Relaxed point defects in HfRhSi (Pnma)

Each is one defect in a periodic cell, named by the atoms that it adds and removes. Nearby atoms may have rearranged, and its site needn't be the most stable one. Unless it was free, the lattice is the bulk crystal's, which may come from another functional.

Eu in place of one Hf atom (EuHf15Rh16Si16, net moment 6.7 μB), relaxed in r2SCAN:
48
Lattice="-6.4908 0 7.4075 -6.4908 0 -7.4075 6.4908 -7.7982 0" pbc="T T T"
Si -1.845 -4.824 -6.552
Eu 0.115 -6.823 -6.041
Hf -3.117 -2.903 -5.063
Si -5.004 -1.018 -4.536
Rh -0.992 -4.816 -4.184
Rh -7.483 -1.033 -4.184
Rh 1.017 -6.823 -3.17
Rh -5.531 -2.945 -3.196
Si -1.432 -6.823 -2.873
Si -7.963 -2.94 -2.829
Si -1.472 -2.909 -2.829
Hf -3.359 -4.864 -2.359
Hf -9.849 -0.984 -2.359
Hf -3.378 -0.961 -2.324
Hf -6.615 -4.855 -1.382
Hf -0.135 -4.871 -1.369
Hf -6.625 -0.977 -1.369
Si -4.631 -6.823 -0.923
Si -4.711 -2.927 -0.869
Si 1.761 -6.823 -0.837
Rh -2.261 -6.823 -0.514
Rh 4.198 -6.823 -0.482
Rh -8.766 -2.914 -0.506
Rh -2.275 -2.935 -0.506
Rh -4.193 -4.867 0.463
Rh 2.256 -4.86 0.482
Rh -10.684 -0.982 0.463
Rh -4.235 -0.988 0.482
Si -1.77 -4.881 0.865
Si -8.261 -0.968 0.865
Si -1.845 -1.024 0.855
Hf 0.124 -6.823 1.374
Hf -6.358 -2.909 1.372
Hf 0.132 -2.939 1.372
Hf -3.102 -6.823 2.346
Hf 3.351 -6.823 2.333
Hf -3.117 -2.946 2.344
Si 1.47 -4.877 2.837
Si -5.021 -0.972 2.837
Si -5.004 -4.83 2.871
Rh -0.967 -4.88 3.224
Rh -7.458 -0.969 3.224
Rh 0.967 -6.823 4.206
Rh -5.531 -2.904 4.211
Si -1.473 -6.823 4.586
Hf -3.378 -4.887 5.083
Hf -6.615 -0.994 6.025
Si -4.711 -2.922 6.538
